Relaxed structures from a DFT study of an O vacancy near the interface of Al2O3 on GaN(0001)

They can include metastable forms and reference structures, such as a clean host or a free molecule. Learned potentials proposed many of the starting structures, and made any amorphous part.

A reaction's end (Al52Ga75H6N75O78), relaxed in r2SCAN:
286
Lattice="11.4785 0 0 -0.4415 11.47 0 -0.3313 -0.3754 23.6772" pbc="T T T"
N 7.861 5.498 0.041
N 0.792 10.09 0.037
N 8.74 2.458 0.109
N 2.526 4.008 0.088
N 10.953 4.788 0.123
N 6.538 0.174 0.232
N 0.336 1.69 0.191
N 4.746 6.265 0.163
N 6.962 8.553 0.151
N 3.905 9.366 0.191
N 1.683 7.064 0.253
N 10.044 7.832 0.293
N 9.153 10.887 0.291
Ga 5.157 1.486 0.673
Ga 2.157 2.196 0.704
Ga 7.354 3.738 0.672
Ga 2.543 10.629 0.742
Ga 8.299 0.734 0.85
Ga 10.473 3.012 0.767
Ga 4.312 4.472 0.754
Ga 1.221 5.246 0.803
Ga 9.575 6.004 0.804
Ga 6.552 6.75 0.77
Ga 3.481 7.573 0.816
Ga 0.341 8.36 0.833
Ga 5.669 9.829 0.825
Ga 10.966 11.34 0.797
Ga 8.682 9.081 0.887
N 5.182 1.448 2.665
N 2.109 2.208 2.675
N 10.5 2.978 2.72
N 7.393 3.733 2.675
N 4.305 4.495 2.717
N 1.225 5.269 2.746
N 6.526 6.79 2.732
N 2.538 10.628 2.708
N 10.952 11.381 2.74
N 8.285 0.698 2.778
N 9.609 6.018 2.755
N 3.434 7.566 2.755
N 0.351 8.335 2.77
N 8.72 9.093 2.81
N 5.646 9.859 2.762
Ga 3.428 0.942 3.343
Ga 5.637 3.221 3.335
Ga 6.504 0.19 3.366
Ga 0.351 1.705 3.359
Ga 8.725 2.491 3.369
Ga 2.546 3.982 3.363
Ga 10.94 4.754 3.388
Ga 7.836 5.503 3.361
Ga 4.759 6.277 3.361
Ga 1.67 7.049 3.395
Ga 10.056 7.806 3.391
Ga 6.951 8.571 3.404
Ga 3.865 9.361 3.368
Ga 0.793 10.118 3.401
Ga 9.177 10.889 3.393
N 6.513 0.186 5.316
N 3.417 0.943 5.305
N 0.344 1.704 5.319
N 8.739 2.479 5.327
N 5.638 3.23 5.298
N 2.536 3.991 5.324
N 10.94 4.755 5.343
N 7.843 5.521 5.316
N 4.753 6.293 5.316
N 1.659 7.047 5.345
N 10.056 7.811 5.342
N 6.958 8.589 5.347
N 3.859 9.36 5.321
N 0.779 10.113 5.347
N 9.181 10.888 5.34
Ga 5.181 1.452 5.947
Ga 4.309 4.505 5.936
Ga 11.386 -0.073 5.986
Ga 8.285 0.689 5.954
Ga 2.1 2.211 5.978
Ga 10.506 2.973 5.986
Ga 7.402 3.742 5.954
Ga 1.22 5.266 5.993
Ga 9.606 6.025 5.968
Ga 6.523 6.797 5.954
Ga 3.427 7.572 5.954
Ga 0.339 8.327 5.985
Ga 8.737 9.099 5.964
Ga 5.625 9.872 5.955
Ga 2.542 10.635 5.974
N -0.082 -0.075 7.942
N 8.289 0.681 7.905
N 5.169 1.454 7.894
N 2.092 2.217 7.943
N 7.409 3.743 7.905
N 4.305 4.516 7.886
N 9.6 6.02 7.921
N 6.53 6.814 7.902
N 3.419 7.578 7.905
N 0.336 8.324 7.94
N 8.749 9.104 7.911
N 5.618 9.881 7.902
N 2.53 10.637 7.924
N 10.517 2.97 7.952
N 1.212 5.27 7.967
Ga 6.511 0.201 8.537
Ga 8.736 2.459 8.544
Ga 5.631 3.235 8.504
Ga 4.756 6.306 8.505
Ga 6.966 8.621 8.509
Ga 3.414 0.943 8.582
Ga 0.346 1.686 8.635
Ga 2.561 3.994 8.565
Ga 10.908 4.764 8.602
Ga 7.834 5.529 8.561
Ga 1.669 7.067 8.577
Ga 10.043 7.798 8.562
Ga 3.852 9.364 8.55
Ga 0.78 10.104 8.595
Ga 9.187 10.892 8.563
N 5.633 3.244 10.432
N 4.761 6.325 10.437
N 6.971 8.668 10.441
N 6.496 0.236 10.477
N 3.389 0.945 10.539
N 8.746 2.462 10.483
N 2.59 4.005 10.539
N 7.799 5.534 10.527
N 10.028 7.77 10.505
N 3.835 9.369 10.498
N 9.211 10.902 10.507
N 0.348 1.665 10.637
N 10.89 4.773 10.595
N 1.677 7.062 10.558
N 0.785 10.06 10.554
Ga 5.163 1.493 11.134
Ga 7.391 3.716 11.062
Ga 4.388 4.548 11.073
Ga 1.235 5.264 11.07
Ga 6.499 6.878 11.069
Ga 3.462 7.584 11.131
Ga 8.75 9.131 11.072
Ga 5.621 9.924 11.06
Ga 8.276 0.675 11.171
Ga 2.121 2.237 11.23
Ga 10.476 2.951 11.16
Ga 0.297 8.285 11.173
Ga 2.523 10.628 11.201
Ga -0.084 -0.164 11.281
Ga 9.517 6.043 11.267
H 8.306 0.602 12.704
O 6.531 7.398 12.84
O 4.912 1.75 12.942
O 7.341 3.33 12.877
O 4.858 4.679 12.919
O 1.164 5.209 12.938
O 8.998 9.023 12.912
O 5.3 10.006 12.871
O 3.813 7.422 12.955
O 0.047 7.989 13.035
O 1.855 2.57 13.077
O 10.417 3.062 13.093
O 9.007 6.162 13.134
O -0.287 10.795 13.088
O 2.532 10.872 13.075
Al 8.104 7.706 13.646
Al 5.637 3.178 13.751
Al 0.512 3.711 13.819
Al 5.245 8.419 13.83
Al 8.746 2.901 13.899
Al 4.199 5.984 13.921
Al 0.566 6.572 13.927
Al 4.163 10.997 13.91
Al 10.522 9.289 14.009
Al 1.131 11.176 14.296
Al 2.776 2.424 14.61
O 8.676 1.324 14.749
O -0.344 5.244 14.817
H 2.956 5.582 14.949
Al 9.285 5.744 14.931
H 1.629 7.212 14.895
O 6.972 8.648 14.86
O 4.18 3.458 15.007
O 4.209 9.47 14.957
O 5.556 0.459 15.065
O 5.11 6.915 15.07
O 9.669 7.613 15.096
O 0.419 0.844 15.16
O 3.039 0.753 15.211
O 6.695 2.946 15.236
O 8.976 4.016 15.202
O 0.701 9.691 15.221
O 9.445 10.251 15.217
Al 10.155 0.505 15.366
O 1.321 3.217 15.419
Al 7.05 1.162 15.627
O 7.513 5.936 15.669
Al 7.968 9.656 15.957
Al 6.523 7.347 16.143
Al 7.465 4.201 16.314
Al 2.406 6.434 16.39
Al 4.512 0.842 16.524
Al -0.192 4.979 16.62
Al 4.051 9.155 16.646
O 7.278 11.108 16.592
Al 0.59 1.95 16.666
Al 4.356 3.941 16.729
O 2.576 8.172 16.819
O 10.313 1.355 16.886
Al 1.007 9.14 16.861
O 9.727 5.817 16.963
O 0.823 6.262 17.026
Al 9.64 7.599 17.015
O 7.992 8.273 17.079
O 6.154 1.447 17.241
O 3.804 2.357 17.302
O 5.336 8.083 17.349
O 5.933 4.498 17.373
O 3.275 5.218 17.398
O 10.816 8.86 17.425
O -0.126 3.479 17.532
O 3.968 10.746 17.465
O 8.511 3.804 17.789
Al 9.598 2.456 18.047
Al 7.157 0.385 18.116
O 1.498 1.374 18.112
O 1.571 9.856 18.463
Al 9.063 5.353 18.703
O 8.5 1.203 18.8
Al 3.309 2.328 18.996
O 9.709 7.223 19
Al 5.067 7.68 19.059
Al 10.276 9.284 19.104
Al 1.531 -0.028 19.207
Al 5.892 4.639 19.202
O 2.12 3.681 19.318
Al 2.919 5.33 19.328
O 8.683 10.107 19.342
O 5.907 10.793 19.263
O -0.628 10.999 19.303
Al 0.304 3.461 19.415
O 4.651 6.013 19.42
O 3.745 8.812 19.428
Al 4.09 10.651 19.361
O 10.582 2.171 19.546
O 10.7 4.948 19.471
O 1.682 6.648 19.499
O 3.392 0.603 19.605
Al 9.869 0.485 19.689
O 4.812 3.269 19.678
O 7.535 5.21 19.706
Al 1.943 8.444 19.653
Al -0.18 6.659 19.813
O 6.497 8.088 19.935
Al 7.115 9.68 19.865
O 0.117 8.506 20.081
O 1.575 -0.278 21.137
O 0.543 3.627 21.323
O 3.05 5.124 21.292
O 3.977 10.624 21.329
O 9.321 0.615 21.422
O 6.728 2.081 21.35
O 3.395 2.288 21.544
O 5.808 4.772 21.532
O 2.038 8.659 21.476
Al 5.239 2.942 21.558
O 8.961 3.854 21.583
O 10.788 6.321 21.56
O 7.242 9.751 21.636
Al 3.161 0.457 21.675
Al 7.603 5.13 21.65
O 8.022 6.918 21.728
O 4.828 7.643 21.746
O 10.024 9.26 21.746
Al 0.471 9.591 21.762
Al 8.348 2.126 21.894
Al 2.238 3.65 21.879
Al 10.606 4.523 21.914
Al 6.629 8.064 21.888
Al 4.473 5.895 21.972
Al 3.664 9.005 22.012
Al 9.63 7.524 22.143
Al 8.761 10.469 22.151
H -0.015 1.294 22.847
H 6.241 -0.229 22.888
H 1.347 6.715 22.909
N 3.09 0.514 23.651
N 5.257 2.867 23.651

A reaction's end (Al52Ga75H6N75O78), relaxed in r2SCAN:
286
Lattice="11.4785 0 0 -0.4415 11.47 0 -0.3313 -0.3754 23.6772" pbc="T T T"
N 7.866 5.498 0.043
N 0.796 10.086 0.031
N 8.75 2.454 0.121
N 2.536 4.008 0.054
N 10.956 4.785 0.101
N 6.541 0.173 0.231
N 0.341 1.687 0.188
N 4.747 6.266 0.17
N 6.961 8.553 0.151
N 3.9 9.364 0.183
N 1.685 7.065 0.254
N 10.043 7.833 0.312
N 9.152 10.886 0.292
Ga 5.161 1.484 0.67
Ga 2.162 2.202 0.691
Ga 7.365 3.739 0.68
Ga 2.544 10.631 0.739
Ga 10.485 3.015 0.767
Ga 4.311 4.472 0.75
Ga 1.226 5.241 0.785
Ga 9.585 5.997 0.804
Ga 6.558 6.748 0.773
Ga 3.48 7.573 0.823
Ga 0.345 8.358 0.839
Ga 5.666 9.828 0.821
Ga 10.969 11.338 0.795
Ga 8.302 0.733 0.858
Ga 8.681 9.082 0.897
N 5.188 1.448 2.66
N 2.119 2.211 2.666
N 10.511 2.98 2.721
N 7.401 3.734 2.678
N 4.311 4.496 2.712
N 1.234 5.269 2.734
N 6.535 6.791 2.734
N 2.545 10.63 2.705
N 10.961 11.381 2.739
N 8.293 0.698 2.783
N 9.621 6.017 2.756
N 3.441 7.568 2.759
N 0.361 8.336 2.774
N 8.727 9.095 2.817
N 5.651 9.86 2.759
Ga 3.435 0.944 3.342
Ga 5.644 3.222 3.333
Ga 6.51 0.191 3.366
Ga 0.362 1.705 3.359
Ga 8.736 2.493 3.371
Ga 2.552 3.984 3.361
Ga 10.953 4.755 3.391
Ga 7.848 5.505 3.363
Ga 4.767 6.278 3.362
Ga 1.678 7.046 3.398
Ga 10.065 7.805 3.394
Ga 6.958 8.573 3.407
Ga 3.871 9.363 3.372
Ga 0.802 10.118 3.405
Ga 9.187 10.89 3.398
N 6.523 0.19 5.315
N 3.428 0.945 5.304
N 0.358 1.705 5.321
N 8.752 2.481 5.327
N 5.647 3.233 5.294
N 2.546 3.995 5.322
N 10.956 4.758 5.346
N 7.86 5.525 5.316
N 4.765 6.297 5.316
N 1.673 7.048 5.349
N 10.073 7.811 5.346
N 6.972 8.594 5.349
N 3.87 9.363 5.324
N 0.793 10.112 5.35
N 9.197 10.889 5.344
Ga 5.191 1.456 5.949
Ga 7.412 3.745 5.949
Ga 4.319 4.508 5.935
Ga -0.076 -0.074 5.992
Ga 8.298 0.69 5.952
Ga 2.114 2.216 5.982
Ga 10.52 2.976 5.987
Ga 1.235 5.27 6.004
Ga 9.623 6.027 5.976
Ga 6.537 6.8 5.952
Ga 3.44 7.574 5.963
Ga 0.355 8.328 5.997
Ga 8.756 9.099 5.968
Ga 5.637 9.876 5.957
Ga 2.553 10.637 5.981
N -0.058 -0.079 7.948
N 8.306 0.681 7.901
N 5.181 1.46 7.895
N 2.11 2.225 7.947
N 7.418 3.749 7.896
N 4.316 4.524 7.881
N 9.625 6.024 7.931
N 6.551 6.819 7.896
N 3.437 7.584 7.916
N 8.779 9.103 7.915
N 5.635 9.888 7.901
N 2.543 10.639 7.933
N 10.533 2.975 7.954
N 1.232 5.278 7.98
N 0.359 8.324 7.955
Ga 6.525 0.21 8.536
Ga 8.743 2.465 8.529
Ga 5.639 3.246 8.504
Ga 4.78 6.308 8.505
Ga 6.99 8.627 8.497
Ga 3.428 0.945 8.589
Ga 0.364 1.687 8.628
Ga 2.58 4.002 8.581
Ga 10.932 4.768 8.617
Ga 7.853 5.532 8.556
Ga 1.691 7.072 8.603
Ga 10.071 7.799 8.585
Ga 3.871 9.372 8.558
Ga 0.801 10.098 8.622
Ga 9.207 10.895 8.564
N 5.634 3.263 10.426
N 4.802 6.329 10.43
N 7.008 8.683 10.42
N 6.51 0.251 10.475
N 3.399 0.945 10.546
N 8.744 2.469 10.461
N 7.826 5.533 10.516
N 10.066 7.766 10.54
N 3.863 9.387 10.507
N 9.237 10.911 10.508
N 0.364 1.664 10.623
N 2.609 4.015 10.556
N 10.92 4.771 10.617
N 1.715 7.07 10.593
N 0.81 10.043 10.593
Ga 5.658 9.931 11.044
Ga 5.174 1.514 11.137
Ga 10.473 2.938 11.124
Ga 7.391 3.724 11.053
Ga 4.405 4.571 11.114
Ga 1.265 5.278 11.114
Ga 6.541 6.888 11.063
Ga 3.519 7.593 11.134
Ga 8.781 9.139 11.074
Ga 8.292 0.685 11.158
Ga 2.133 2.244 11.221
Ga 2.549 10.635 11.231
Ga -0.056 -0.158 11.282
Ga 9.532 6.032 11.282
Ga 0.329 8.262 11.253
H 8.337 0.625 12.689
O 6.683 7.469 12.795
O 4.886 1.811 12.922
O 7.305 3.335 12.865
O 3.994 7.447 12.913
O 9.1 9.072 12.915
O 5.403 10.002 12.866
O 10.364 2.984 13.047
O 4.825 4.72 12.959
O 1.221 5.22 12.987
O 1.793 2.543 13.068
O 8.99 6.152 13.128
O -0.218 10.82 13.098
O 2.587 10.875 13.131
O 0.081 7.926 13.158
Al 8.222 7.745 13.648
Al 5.588 3.221 13.744
Al 0.437 3.694 13.735
Al 5.395 8.376 13.799
Al 8.702 2.875 13.863
Al 4.238 10.892 13.897
Al 4.129 6.021 14.034
Al 10.588 9.341 14.019
Al 0.595 6.495 14.098
H 2.44 7.933 14.076
Al 1.591 -0.207 14.335
H 1.919 8.403 14.339
Al 2.706 2.486 14.603
O 10.975 5.088 14.633
O 8.603 1.31 14.736
Al 9.263 5.684 14.909
O 7.076 8.673 14.857
O 4.109 3.462 15.028
O 5.337 6.897 14.992
O 4.318 9.414 14.957
O 5.462 0.471 15.062
O 9.648 7.575 15.089
O 0.378 0.911 15.159
O 6.602 2.951 15.245
O 8.862 3.983 15.18
O 2.921 0.85 15.289
O 0.726 9.755 15.253
O 9.502 10.296 15.253
Al 10.123 0.575 15.36
O 1.231 3.33 15.383
Al 6.973 1.168 15.608
O 7.631 5.951 15.889
O 0.968 6.419 15.918
Al 8.018 9.69 15.964
Al 2.724 6.44 16.152
Al 6.607 7.383 16.159
Al 7.409 4.189 16.322
Al 0.037 4.928 16.381
Al 4.425 0.873 16.526
Al 4.088 9.154 16.644
O 7.243 11.111 16.568
Al 0.575 2.006 16.681
Al 4.282 3.951 16.736
O 10.263 1.535 16.829
O 2.606 8.162 16.807
Al 1.054 9.142 16.865
O 10.026 5.795 16.981
Al 9.66 7.548 16.966
O 8.054 8.326 17.103
O 6.107 1.438 17.237
O 5.361 8.068 17.343
O 3.772 2.379 17.376
O 5.871 4.49 17.375
O 3.129 5.197 17.411
O 10.884 8.754 17.425
O 3.939 10.745 17.448
O 0.103 3.62 17.559
O 8.508 3.842 17.777
Al 7.101 0.353 18.092
O 1.417 1.34 18.094
Al 9.474 2.437 18.08
O 1.574 9.85 18.473
Al 9.11 5.348 18.683
O 8.453 1.154 18.794
O 9.678 7.19 19.002
Al 3.415 2.351 19.111
Al 5.064 7.663 19.05
Al 10.262 9.255 19.072
Al 1.511 -0.027 19.192
Al 5.902 4.649 19.197
O 5.877 10.754 19.245
Al 2.879 5.34 19.311
O 1.574 6.628 19.336
O 8.675 10.088 19.337
Al 4.055 10.622 19.347
O -0.648 10.976 19.267
Al 0.316 3.443 19.398
O 2.166 3.65 19.418
O 4.623 5.996 19.385
O 3.724 8.776 19.406
O 10.541 2.177 19.493
O 3.381 0.595 19.597
O 10.673 4.916 19.572
Al 1.912 8.425 19.628
Al 9.855 0.461 19.68
O 4.897 3.253 19.72
O 7.546 5.206 19.699
Al -0.239 6.655 19.854
O 6.488 8.07 19.936
Al 7.104 9.662 19.858
O 0.089 8.496 20.084
O 1.561 -0.293 21.124
O 0.53 3.576 21.322
O 3.012 5.184 21.282
O 3.95 10.598 21.309
O 9.333 0.61 21.415
O 6.74 2.043 21.379
O 3.415 2.284 21.511
O 5.804 4.786 21.545
O 2.023 8.614 21.452
Al 5.277 2.938 21.593
O 8.945 3.842 21.588
Al 7.604 5.133 21.646
O 10.792 6.335 21.595
O 7.235 9.749 21.627
Al 3.152 0.445 21.665
O 8.022 6.92 21.731
O 4.822 7.638 21.74
Al 2.238 3.654 21.828
O 10.017 9.256 21.759
Al 0.46 9.577 21.757
Al 8.359 2.117 21.913
Al 10.6 4.512 21.872
Al 6.624 8.061 21.891
Al 4.461 5.897 21.984
Al 3.645 8.985 22.005
Al 9.621 7.528 22.17
Al 8.755 10.466 22.153
H -0.013 1.296 22.844
H 6.252 -0.226 22.887
H 1.351 6.722 22.911
N 3.094 0.514 23.638
N 5.265 2.868 23.653

A reaction's end (Al52Ga75H6N75O78), relaxed in r2SCAN:
286
Lattice="11.4785 0 0 -0.4415 11.47 0 -0.3313 -0.3754 23.6772" pbc="T T T"
N 7.859 5.501 0.038
N 0.791 10.093 0.034
N 8.741 2.46 0.113
N 2.528 4.021 0.071
N 10.953 4.791 0.106
N 6.957 8.557 0.15
N 6.536 0.178 0.231
N 0.335 1.694 0.189
N 4.74 6.272 0.165
N 3.896 9.37 0.179
N 1.678 7.071 0.256
N 10.038 7.837 0.305
N 9.15 10.893 0.292
Ga 5.156 1.491 0.669
Ga 2.155 2.209 0.695
Ga 7.355 3.743 0.674
Ga 2.541 10.637 0.738
Ga 10.476 3.018 0.766
Ga 4.31 4.478 0.753
Ga 1.218 5.25 0.797
Ga 9.575 6.003 0.802
Ga 6.551 6.751 0.77
Ga 3.476 7.579 0.82
Ga 0.338 8.364 0.838
Ga 5.661 9.831 0.82
Ga 10.965 11.343 0.798
Ga 8.297 0.738 0.855
Ga 8.677 9.087 0.893
N 5.182 1.448 2.661
N 2.11 2.211 2.67
N 10.502 2.98 2.72
N 7.394 3.733 2.676
N 4.305 4.495 2.716
N 1.225 5.269 2.743
N 6.527 6.788 2.733
N 2.538 10.629 2.705
N 10.954 11.381 2.741
N 8.286 0.697 2.781
N 9.612 6.016 2.755
N 3.434 7.567 2.758
N 0.351 8.335 2.774
N 8.72 9.093 2.814
N 5.644 9.858 2.759
Ga 3.428 0.943 3.341
Ga 5.638 3.22 3.334
Ga 6.504 0.188 3.365
Ga 0.352 1.705 3.361
Ga 8.728 2.491 3.372
Ga 2.546 3.984 3.364
Ga 10.942 4.754 3.394
Ga 7.84 5.503 3.365
Ga 4.76 6.277 3.364
Ga 1.671 7.048 3.399
Ga 10.056 7.803 3.396
Ga 6.952 8.57 3.406
Ga 3.865 9.361 3.372
Ga 0.794 10.117 3.404
Ga 9.179 10.887 3.398
N 6.517 0.18 5.315
N 3.418 0.938 5.303
N 0.346 1.698 5.322
N 8.745 2.475 5.329
N 5.641 3.226 5.298
N 2.538 3.988 5.325
N 10.945 4.752 5.349
N 7.851 5.517 5.32
N 4.757 6.289 5.32
N 1.663 7.042 5.35
N 10.061 7.803 5.349
N 6.964 8.583 5.349
N 3.862 9.355 5.325
N 0.782 10.105 5.349
N 9.187 10.879 5.345
Ga 5.183 1.446 5.944
Ga 4.311 4.498 5.939
Ga 11.392 -0.081 5.993
Ga 8.292 0.683 5.952
Ga 2.103 2.207 5.981
Ga 10.512 2.97 5.993
Ga 7.406 3.737 5.956
Ga 1.224 5.263 6.004
Ga 9.613 6.02 5.985
Ga 6.529 6.791 5.958
Ga 3.43 7.565 5.963
Ga 0.343 8.321 5.996
Ga 8.743 9.09 5.975
Ga 5.632 9.864 5.956
Ga 2.542 10.629 5.977
N -0.071 -0.092 7.949
N 8.302 0.67 7.9
N 5.174 1.44 7.889
N 2.097 2.21 7.945
N 7.413 3.734 7.906
N 4.309 4.504 7.888
N 9.612 6.011 7.943
N 6.54 6.804 7.904
N 3.425 7.567 7.916
N 8.76 9.087 7.926
N 5.63 9.867 7.902
N 2.53 10.625 7.928
N 10.526 2.966 7.961
N 1.219 5.265 7.978
N 0.344 8.311 7.951
Ga 6.523 0.19 8.525
Ga 8.741 2.45 8.54
Ga 5.635 3.22 8.501
Ga 4.769 6.293 8.505
Ga 6.976 8.605 8.521
Ga 3.861 9.36 8.546
Ga 3.417 0.932 8.578
Ga 0.352 1.671 8.635
Ga 2.562 3.987 8.576
Ga 10.924 4.757 8.63
Ga 7.84 5.519 8.573
Ga 1.673 7.058 8.601
Ga 10.06 7.787 8.595
Ga 0.786 10.083 8.621
Ga 9.196 10.879 8.57
N 5.635 3.217 10.432
N 4.781 6.302 10.435
N 6.515 0.222 10.458
N 3.392 0.931 10.532
N 8.749 2.449 10.474
N 2.593 3.994 10.55
N 7.805 5.517 10.537
N 10.054 7.756 10.547
N 6.984 8.648 10.457
N 3.85 9.371 10.491
N 9.221 10.886 10.512
N 0.352 1.642 10.632
N 10.914 4.763 10.635
N 1.693 7.054 10.585
N 0.79 10.025 10.586
Ga 5.174 1.46 11.111
Ga 10.477 2.928 11.15
Ga 7.393 3.697 11.063
Ga 4.395 4.526 11.064
Ga 1.261 5.267 11.141
Ga 6.51 6.863 11.101
Ga 3.487 7.583 11.102
Ga 8.765 9.118 11.088
Ga 5.636 9.918 11.051
Ga 8.287 0.663 11.169
Ga 2.12 2.22 11.221
Ga 2.528 10.616 11.208
Ga 9.524 6.028 11.294
Ga 0.317 8.247 11.276
Ga -0.516 11.285 11.294
H 8.315 0.583 12.7
O 4.946 1.623 12.943
O 7.321 3.265 12.867
O 4.885 4.63 12.917
O 3.933 7.447 12.894
O 6.53 7.397 12.88
O 9.01 9.026 12.93
O 5.33 10.053 12.86
O 1.291 5.217 13.011
O 1.826 2.538 13.065
O 10.398 3.007 13.073
O 8.935 6.155 13.119
O -0.281 10.772 13.106
O 2.537 10.886 13.076
O 0.083 7.913 13.162
Al 8.111 7.714 13.67
Al 5.622 3.103 13.751
Al 0.482 3.727 13.764
Al 4.249 5.994 13.85
Al 5.246 8.48 13.819
Al 8.733 2.876 13.89
Al 4.192 11.098 13.863
Al 10.536 9.26 14.035
Al 0.786 6.573 14.161
Al 1.14 11.164 14.306
H 2.235 7.321 14.497
Al 2.717 2.414 14.607
O 11.04 5.157 14.652
O 8.662 1.307 14.754
H 3.105 5.392 14.859
Al 9.292 5.723 14.871
O 6.944 8.659 14.881
O 4.221 9.524 14.939
O 4.177 3.343 15
O 5.552 0.478 15.104
O 5.011 6.92 15.146
O 9.603 7.61 15.083
O 0.43 0.834 15.189
O 3.019 0.761 15.223
O 6.677 2.94 15.239
O 8.914 4.019 15.178
O 0.709 9.672 15.226
O 9.455 10.255 15.254
Al 10.16 0.519 15.37
O 1.274 3.254 15.392
Al 7.048 1.172 15.653
O 7.522 5.964 15.731
Al 7.958 9.671 15.968
Al 2.715 6.556 16.104
O 0.963 6.362 16.153
Al 6.507 7.369 16.163
Al 7.437 4.213 16.297
Al -0.055 4.968 16.434
Al 4.495 0.886 16.533
Al 4.077 9.23 16.632
O 7.266 11.116 16.615
Al 0.587 1.99 16.674
Al 4.316 3.949 16.692
O 10.296 1.473 16.845
O 2.628 8.209 16.832
Al 1.041 9.125 16.851
O 9.909 5.825 16.954
Al 9.626 7.585 16.971
O 7.998 8.294 17.093
O 6.15 1.476 17.267
O 3.783 2.385 17.336
O 5.898 4.499 17.349
O 3.232 5.272 17.308
O 5.347 8.144 17.357
O 10.859 8.781 17.422
O -0.005 3.589 17.529
O 3.966 10.791 17.483
O 8.516 3.852 17.765
Al 7.133 0.391 18.132
O 1.463 1.391 18.117
Al 9.544 2.476 18.055
O 1.562 9.868 18.455
Al 9.09 5.368 18.685
O 8.489 1.208 18.799
O 9.675 7.211 19.002
Al 3.356 2.363 19.05
Al 5.055 7.702 19.053
Al 10.27 9.287 19.071
Al 1.522 -0.012 19.193
Al 5.891 4.655 19.175
Al 2.894 5.378 19.241
O 2.151 3.716 19.312
O 1.591 6.661 19.321
O 8.68 10.11 19.333
O 5.898 10.794 19.281
O -0.639 11.006 19.261
Al 0.321 3.48 19.387
O 4.63 6.024 19.362
O 3.726 8.819 19.437
Al 4.078 10.661 19.373
O 10.575 2.199 19.507
O 10.686 4.95 19.521
O 3.381 0.619 19.611
Al 1.917 8.454 19.621
Al 9.872 0.499 19.681
O 4.855 3.273 19.691
O 7.534 5.214 19.69
Al -0.232 6.678 19.839
O 6.487 8.089 19.936
Al 7.115 9.676 19.862
O 0.092 8.517 20.078
O 1.56 -0.281 21.126
O 0.548 3.625 21.304
O 3.014 5.192 21.264
O 3.954 10.627 21.328
O 9.332 0.625 21.415
O 6.733 2.079 21.36
O 3.392 2.314 21.517
O 5.795 4.796 21.534
O 2.02 8.631 21.452
Al 5.255 2.957 21.566
O 8.953 3.858 21.579
Al 7.596 5.138 21.639
O 10.789 6.342 21.58
O 7.244 9.754 21.632
Al 3.145 0.471 21.667
O 8.018 6.924 21.726
O 4.82 7.649 21.738
O 10.019 9.266 21.758
Al 0.461 9.588 21.759
Al 8.352 2.133 21.902
Al 2.24 3.688 21.856
Al 10.606 4.526 21.885
Al 6.623 8.069 21.888
Al 4.454 5.908 21.976
Al 3.644 9.001 21.998
Al 9.619 7.535 22.16
Al 8.759 10.478 22.152
H -0.018 1.298 22.845
H 6.242 -0.224 22.887
H 1.343 6.724 22.913
N 3.086 0.526 23.641
N 5.256 2.874 23.647
